Relaxed surfaces of NaGdRu3Si3 (P4/nmm)

Miller indices refer to the conventional cell with roughly a = 4.2 Å, c = 15.9 Å. A slab's termination, or an adsorbate's site, needn't be the most stable one. Unless it was free, the lattice is the bulk crystal's, which may come from another functional.

A (001) slab (2 Gd, 2 Na, 6 Ru and 6 Si atoms, net moment 14.2 μB), relaxed in r2SCAN:
16
Lattice="4.1996 0 0 0 4.1996 0 0 0 29.406" pbc="T T F"
Na 1.05 1.05 7.752
Si 3.15 3.15 8.917
Ru 3.15 1.05 9.95
Ru 1.05 3.15 9.95
Si 1.05 1.05 11.055
Gd 3.15 3.15 12.272
Si 1.05 1.05 13.602
Ru 3.15 1.05 14.703
Ru 1.05 3.15 14.703
Si 3.15 3.15 15.804
Gd 1.05 1.05 17.134
Si 3.15 3.15 18.351
Ru 3.15 1.05 19.456
Ru 1.05 3.15 19.456
Si 1.05 1.05 20.489
Na 3.15 3.15 21.654

A (100) slab (6 Gd, 6 Na, 18 Ru and 18 Si atoms, net moment 42.6 μB), relaxed in r2SCAN:
48
Lattice="4.1996 0 0 0 16.0052 0 0 0 25.8789" pbc="T T F"
Na 1.05 9.093 7.396
Si 1.05 5.651 7.676
Ru 3.15 11.471 7.737
Si 1.05 12.517 7.7
Si 1.05 15.024 7.723
Ru 3.15 0.105 7.798
Ru 3.15 4.643 7.756
Gd 1.05 2.373 7.869
Na 3.15 7.012 9.671
Si 3.15 10.241 9.67
Ru 1.05 11.284 9.73
Ru 1.05 4.748 9.834
Gd 3.15 13.592 9.767
Ru 1.05 0.029 9.853
Si 3.15 1.135 9.888
Si 3.15 3.649 9.879
Na 1.05 8.969 11.813
Ru 3.15 11.208 11.834
Ru 3.15 4.81 11.93
Si 1.05 5.831 11.934
Si 1.05 12.311 11.853
Si 1.05 14.866 11.913
Ru 3.15 15.982 11.912
Gd 1.05 2.471 11.95
Si 3.15 10.174 13.945
Ru 1.05 11.195 13.949
Gd 3.15 13.534 13.929
Ru 1.05 0.023 13.967
Si 3.15 1.139 13.966
Si 3.15 3.694 14.026
Ru 1.05 4.797 14.045
Na 3.15 7.036 14.065
Ru 3.15 11.257 16.045
Si 1.05 12.357 15.999
Si 1.05 14.87 15.991
Ru 3.15 15.976 16.026
Gd 1.05 2.414 16.112
Ru 3.15 4.721 16.149
Si 1.05 5.765 16.208
Na 1.05 8.993 16.207
Gd 3.15 13.632 18.01
Ru 1.05 4.534 18.141
Ru 1.05 11.362 18.123
Ru 1.05 15.901 18.081
Si 3.15 0.981 18.156
Si 3.15 3.489 18.179
Si 3.15 10.355 18.203
Na 3.15 6.912 18.483

A (101) slab (6 Gd, 6 Na, 18 Ru and 18 Si atoms, net moment 42.9 μB), relaxed in r2SCAN:
48
Lattice="4.1996 0 0 0 16.547 0 0 0 28.4708" pbc="T T F"
Si 1.05 10.258 7.517
Ru 3.15 11.138 7.928
Gd 1.05 13.232 8.671
Na 3.15 8.293 8.918
Ru 3.15 15.292 9.307
Si 1.05 16.365 9.542
Ru 1.05 10.315 9.849
Si 1.05 2.194 10.267
Si 3.15 11.339 10.26
Ru 3.15 3.181 10.619
Na 1.05 5.392 10.878
Si 3.15 13.71 11.016
Ru 1.05 14.783 11.3
Si 1.05 8.581 11.481
Ru 3.15 9.564 11.802
Gd 3.15 0.558 11.944
Ru 1.05 2.753 12.584
Gd 1.05 11.82 12.551
Si 3.15 3.756 12.833
Na 3.15 6.823 13.286
Ru 3.15 14.228 13.277
Si 1.05 15.286 13.617
Ru 1.05 8.972 13.823
Si 3.15 10.033 14.128
Si 1.05 1.184 14.343
Ru 3.15 2.246 14.648
Si 3.15 12.479 14.854
Na 1.05 4.395 15.185
Ru 1.05 13.536 15.194
Si 1.05 7.462 15.638
Ru 3.15 8.465 15.887
Gd 3.15 15.945 15.92
Gd 1.05 10.66 16.526
Ru 1.05 1.654 16.668
Si 3.15 2.637 16.99
Ru 3.15 12.982 17.17
Si 1.05 14.055 17.455
Na 3.15 5.826 17.592
Ru 1.05 8.037 17.852
Si 3.15 9.023 18.204
Si 1.05 16.426 18.211
Ru 3.15 0.903 18.622
Si 3.15 11.4 18.928
Ru 1.05 12.473 19.163
Na 1.05 2.925 19.553
Gd 3.15 14.533 19.8
Ru 1.05 0.08 20.542
Si 3.15 0.959 20.954

A (102) slab (6 Gd, 6 Na, 18 Ru and 18 Si atoms, net moment 42.9 μB), relaxed in r2SCAN with the first 28 atoms held:
48
Lattice="4.1996 0 0 0 18.0751 0 0 0 30.0515" pbc="T T F"
Ru 3.15 7.53 11.89
Si 1.05 16.914 12.072
Ru 1.05 12.709 12.237
Ru 3.15 17.888 12.583
Na 3.15 4.547 12.697
Gd 1.05 9.58 12.966
Gd 3.15 14.862 13.367
Na 1.05 1.819 13.636
Ru 1.05 6.554 13.75
Ru 3.15 11.733 14.096
Si 3.15 7.527 14.26
Ru 1.05 16.912 14.443
Si 1.05 12.707 14.607
Si 3.15 17.83 14.924
Si 1.05 4.66 15.127
Si 3.15 9.783 15.444
Ru 3.15 5.578 15.609
Si 1.05 14.963 15.791
Ru 1.05 10.757 15.955
Ru 3.15 15.936 16.302
Na 3.15 2.596 16.415
Gd 1.05 7.629 16.685
Gd 3.15 12.91 17.085
Na 1.05 17.943 17.355
Ru 1.05 4.602 17.468
Ru 3.15 9.782 17.815
Si 3.15 5.576 17.979
Ru 1.05 14.961 18.161
Si 1.05 8.863 7.738
Ru 3.15 9.678 8.28
Na 3.15 6.699 8.863
Gd 1.05 11.629 9.405
Ru 1.05 8.574 10.052
Ru 3.15 13.657 10.439
Si 3.15 9.522 10.616
Si 1.05 14.657 10.89
Si 1.05 6.63 11.395
Si 3.15 11.728 11.76
Si 1.05 10.763 18.292
Si 3.15 15.86 18.657
Si 3.15 7.833 19.162
Si 1.05 12.968 19.436
Ru 1.05 8.833 19.613
Ru 3.15 13.916 20
Gd 3.15 10.861 20.647
Na 1.05 15.791 21.189
Ru 1.05 12.812 21.772
Si 3.15 13.627 22.314

A (103) slab (8 Gd, 8 Na, 24 Ru and 24 Si atoms, net moment 57.2 μB), relaxed in r2SCAN with the first 44 atoms held:
64
Lattice="4.1996 0 0 0 20.3689 0 0 0 32.8019" pbc="T T F"
Si 1.05 2.187 11.999
Gd 3.15 12.539 12.13
Ru 3.15 9.329 12.276
Ru 3.15 3.002 12.64
Na 3.15 20.291 12.888
Si 1.05 10.194 12.957
Si 3.15 7.166 13.246
Na 1.05 17.438 13.314
Ru 1.05 14.358 13.562
Ru 1.05 8.031 13.926
Gd 1.05 4.821 14.072
Si 3.15 15.173 14.203
Ru 1.05 1.703 14.29
Si 1.05 12.196 14.532
Si 3.15 2.567 14.97
Ru 3.15 13.06 15.212
Si 1.05 19.959 15.299
Gd 3.15 9.941 15.43
Ru 3.15 6.732 15.576
Ru 3.15 0.404 15.94
Na 3.15 17.694 16.188
Si 1.05 7.596 16.256
Si 3.15 4.569 16.545
Na 1.05 14.84 16.614
Ru 1.05 11.761 16.862
Ru 1.05 5.433 17.226
Gd 1.05 2.224 17.372
Si 3.15 12.575 17.503
Ru 1.05 19.474 17.59
Si 1.05 9.598 17.832
Si 3.15 20.338 18.27
Ru 3.15 10.462 18.512
Si 1.05 17.361 18.598
Gd 3.15 7.344 18.73
Ru 3.15 4.134 18.876
Ru 3.15 18.176 19.24
Na 3.15 15.096 19.488
Si 1.05 4.999 19.556
Si 3.15 1.971 19.845
Na 1.05 12.242 19.914
Ru 1.05 9.163 20.162
Ru 1.05 2.836 20.526
Gd 1.05 19.995 20.672
Si 3.15 9.978 20.803
Ru 1.05 7.034 7.879
Si 3.15 7.862 8.515
Si 1.05 4.905 8.7
Ru 3.15 5.681 9.393
Na 3.15 2.631 9.538
Si 3.15 9.872 9.989
Ru 1.05 10.683 10.698
Gd 1.05 7.454 10.764
Ru 1.05 4.306 10.981
Si 3.15 5.172 11.681
Si 1.05 6.993 21.121
Ru 3.15 7.859 21.821
Gd 3.15 4.711 22.038
Ru 3.15 1.482 22.104
Si 1.05 2.293 22.813
Na 1.05 9.534 23.264
Ru 1.05 6.484 23.409
Si 3.15 7.26 24.102
Si 1.05 4.303 24.287
Ru 3.15 5.131 24.923

A (201) slab (10 Gd, 10 Na, 30 Ru and 30 Si atoms, net moment 71 μB), relaxed in r2SCAN:
80
Lattice="4.1996 0 0 0 32.2847 0 0 0 25.5322" pbc="T T F"
Na 3.15 9.042 7.288
Si 1.05 26.325 7.647
Ru 3.15 27.243 7.924
Ru 1.05 11.062 8.013
Si 3.15 12.107 8.128
Gd 1.05 29.451 8.365
Si 3.15 14.572 8.501
Ru 1.05 15.636 8.748
Ru 3.15 31.632 8.685
Si 1.05 0.443 8.776
Si 1.05 2.912 9.173
Gd 3.15 17.85 9.155
Na 3.15 24.411 9.245
Ru 3.15 3.943 9.399
Na 1.05 6.204 9.438
Ru 1.05 20.076 9.405
Si 3.15 21.078 9.461
Si 1.05 9.532 9.73
Ru 3.15 10.56 9.946
Ru 1.05 26.742 9.939
Si 3.15 27.815 10.188
Gd 1.05 12.843 10.331
Si 3.15 30.292 10.592
Ru 1.05 31.392 10.724
Ru 3.15 15.238 10.761
Gd 3.15 1.512 11.043
Si 1.05 16.322 10.974
Ru 1.05 3.772 11.398
Si 1.05 18.805 11.371
Si 3.15 4.802 11.522
Ru 3.15 19.899 11.482
Na 1.05 22.17 11.599
Na 3.15 7.965 11.724
Si 1.05 25.28 11.803
Ru 1.05 10.147 12.02
Ru 3.15 26.285 11.975
Si 3.15 11.25 12.196
Gd 1.05 28.673 12.363
Si 3.15 13.739 12.593
Ru 1.05 14.828 12.77
Ru 3.15 31.141 12.762
Si 1.05 32.23 12.939
Gd 3.15 17.295 13.17
Si 1.05 2.434 13.336
Ru 3.15 3.537 13.513
Ru 1.05 19.684 13.557
Si 3.15 20.689 13.729
Na 1.05 5.719 13.808
Na 3.15 23.799 13.933
Si 1.05 8.882 14.01
Ru 1.05 26.069 14.05
Ru 3.15 9.912 14.134
Si 3.15 27.164 14.161
Gd 1.05 12.172 14.49
Si 3.15 29.647 14.558
Ru 3.15 14.576 14.808
Ru 1.05 30.731 14.771
Si 1.05 15.677 14.941
Gd 3.15 0.841 15.201
Si 1.05 18.153 15.345
Ru 1.05 3.124 15.586
Ru 3.15 19.226 15.593
Si 3.15 4.152 15.802
Na 3.15 7.48 16.095
Ru 1.05 9.741 16.134
Si 1.05 24.891 16.071
Ru 3.15 25.893 16.127
Na 1.05 21.558 16.287
Si 3.15 10.772 16.359
Gd 1.05 28.119 16.377
Si 3.15 13.241 16.756
Ru 1.05 14.336 16.847
Ru 3.15 30.333 16.784
Si 1.05 31.397 17.031
Gd 3.15 16.518 17.167
Si 1.05 1.578 17.405
Ru 3.15 2.622 17.519
Ru 1.05 18.725 17.609
Si 3.15 19.644 17.885
Na 1.05 4.642 18.244

A (113) slab (8 Gd, 8 Na, 24 Ru and 24 Si atoms, net moment 55.8 μB), relaxed in r2SCAN:
64
Lattice="5.9391 0 0 2.9695 18.3174 0 0 0 25.3224" pbc="T T F"
Na 2.97 3.707 7.651
Si 5.939 2.569 7.917
Si 2.97 15.579 8.328
Si 2.97 10.128 8.388
Ru 1.623 1.128 8.659
Ru 4.316 1.128 8.659
Ru 4.562 14.008 8.902
Ru 7.316 14.008 8.902
Gd 5.939 16.781 8.887
Na 5.939 5.675 8.965
Ru 1.418 8.526 9.008
Ru 4.521 8.526 9.008
Gd 5.939 11.166 8.981
Si 2.97 17.853 9.376
Si 2.97 12.345 9.502
Si 2.97 6.86 9.605
Si 2.97 1.48 10.543
Si 5.939 14.272 10.775
Si 5.939 8.688 10.86
Na 5.939 2.479 10.955
Ru 4.447 18.108 11.241
Ru 7.431 18.108 11.241
Gd 2.97 9.68 11.404
Ru 4.441 12.538 11.373
Ru 7.437 12.538 11.373
Gd 2.97 15.38 11.38
Ru 1.488 6.946 11.452
Ru 4.451 6.946 11.452
Na 2.97 4.285 11.641
Si 5.939 16.458 12.042
Si 5.939 10.863 12.12
Si 5.939 5.339 12.267
Si 2.97 18.297 13.055
Si 2.97 12.774 13.202
Si 2.97 7.179 13.281
Na 2.97 1.035 13.682
Gd 5.939 8.257 13.942
Ru 4.468 11.099 13.949
Ru 7.411 11.099 13.949
Gd 5.939 13.957 13.919
Ru 4.458 16.691 13.871
Ru 7.421 16.691 13.871
Ru 1.477 5.529 14.081
Ru 4.462 5.529 14.081
Na 5.939 2.84 14.367
Si 2.97 9.365 14.547
Si 2.97 14.949 14.463
Si 2.97 3.839 14.78
Si 5.939 16.776 15.717
Si 5.939 11.292 15.821
Si 5.939 5.784 15.946
Gd 2.97 12.471 16.341
Ru 4.387 15.111 16.315
Ru 7.491 15.111 16.315
Gd 2.97 6.856 16.436
Ru 1.593 9.629 16.421
Ru 4.346 9.629 16.421
Na 2.97 17.962 16.358
Ru 1.623 4.191 16.663
Ru 4.316 4.191 16.663
Si 5.939 13.509 16.935
Si 5.939 8.058 16.994
Si 5.939 2.751 17.405
Na 2.97 1.613 17.672

A (112) slab (8 Gd, 8 Na, 24 Ru and 24 Si atoms, net moment 55.3 μB), relaxed in r2SCAN with the first 24 atoms held:
64
Lattice="5.9391 0 0 0 17.0716 0 0 0 26.3931" pbc="T T F"
Na 2.97 5.025 11.522
Si 2.97 13.458 11.483
Ru 1.485 9.522 11.607
Ru 4.454 9.522 11.607
Ru 1.485 2.384 12.126
Ru 4.454 2.384 12.126
Na 0 6.881 12.21
Si 0 15.52 12.249
Si 2.97 8.033 12.638
Gd 2.97 16.768 12.712
Si 0 0.837 13.135
Ru 1.485 13.972 13.258
Ru 4.454 13.972 13.258
Si 0 10.036 13.381
Gd 2.97 11.176 13.804
Si 2.97 2.84 13.878
Na 0 3.992 14.306
Si 0 12.424 14.267
Ru 1.485 8.489 14.391
Ru 4.454 8.489 14.391
Ru 1.485 1.351 14.91
Ru 4.454 1.351 14.91
Na 2.97 5.848 14.994
Si 2.97 14.487 15.033
Ru 1.504 15.954 7.85
Ru 4.435 15.954 7.85
Si 0 12.086 7.971
Na 0 5.876 8.286
Gd 2.97 13.411 8.317
Si 2.97 4.676 8.5
Si 0 14.435 8.705
Ru 1.558 10.633 8.893
Ru 4.381 10.633 8.893
Na 2.97 7.883 9.305
Ru 1.35 3.336 9.4
Ru 4.59 3.336 9.4
Si 2.97 16.559 9.527
Gd 0 0.604 9.775
Si 0 9.123 9.788
Si 2.97 1.849 10.34
Ru 1.477 14.989 10.506
Ru 4.462 14.989 10.506
Si 2.97 11.126 10.679
Gd 0 12.162 11.009
Si 0 3.97 11.205
Si 0 6.886 15.305
Gd 0 15.85 15.463
Si 2.97 16.855 15.851
Ru 1.48 12.933 16.077
Ru 4.459 12.933 16.077
Si 2.97 8.967 16.213
Gd 0 10.145 16.489
Si 0 1.798 16.711
Si 2.97 11.36 16.841
Ru 1.337 7.504 17.123
Ru 4.602 7.504 17.123
Na 2.97 3.025 17.186
Ru 1.539 0.278 17.631
Ru 4.4 0.278 17.631
Si 0 13.65 17.68
Si 2.97 6.178 18.031
Gd 2.97 14.83 18.027
Na 0 4.974 18.294
Si 0 15.897 18.607

A (111) slab (8 Gd, 8 Na, 24 Ru and 24 Si atoms, net moment 54.6 μB), relaxed in r2SCAN:
64
Lattice="5.9391 0 0 2.9695 16.2783 0 0 0 26.6575" pbc="T T F"
Si 5.939 0.77 7.824
Gd 2.97 1.977 8.248
Ru 4.506 11.297 8.252
Ru 7.373 11.297 8.252
Si 5.939 3.143 8.362
Na 5.939 6.521 8.479
Si 2.97 5.507 8.686
Na 2.97 8.718 8.851
Ru 4.514 15.784 9.039
Ru 7.364 15.784 9.039
Si 5.939 9.809 9.274
Ru 1.489 4.16 9.792
Ru 4.45 4.16 9.792
Si 2.97 11.954 9.842
Gd 5.939 13.015 9.958
Si 2.97 14.415 10.222
Si 2.97 0.309 10.697
Gd 5.939 1.433 10.92
Ru 4.455 10.502 10.991
Ru 7.423 10.502 10.991
Si 2.97 2.82 11.131
Si 5.939 4.938 11.466
Na 2.97 6.138 11.728
Ru 4.454 15.195 11.893
Ru 7.425 15.195 11.893
Na 5.939 8.009 11.961
Si 2.97 9.203 12.25
Ru 1.476 3.644 12.746
Ru 4.463 3.644 12.746
Si 5.939 11.297 12.655
Gd 2.97 12.491 12.904
Si 5.939 13.815 13.125
Si 2.97 16.033 13.532
Gd 2.97 1.079 13.753
Ru 4.463 9.926 13.912
Ru 7.415 9.926 13.912
Si 5.939 2.272 14.002
Si 2.97 4.367 14.407
Na 5.939 5.561 14.696
Ru 4.455 14.653 14.764
Ru 7.423 14.653 14.764
Na 2.97 7.432 14.929
Si 5.939 8.632 15.191
Si 2.97 10.75 15.527
Ru 1.484 3.068 15.667
Ru 4.455 3.068 15.667
Gd 5.939 12.137 15.738
Si 2.97 13.261 15.96
Si 5.939 15.434 16.435
Gd 5.939 0.554 16.699
Si 2.97 1.616 16.816
Ru 4.45 9.409 16.865
Ru 7.428 9.409 16.865
Si 5.939 3.761 17.384
Ru 4.395 14.064 17.618
Ru 7.483 14.064 17.618
Na 2.97 4.851 17.807
Si 2.97 8.063 17.972
Na 5.939 7.049 18.178
Si 5.939 10.426 18.295
Ru 1.433 2.272 18.405
Ru 4.506 2.272 18.405
Gd 2.97 11.593 18.41
Si 5.939 12.8 18.834
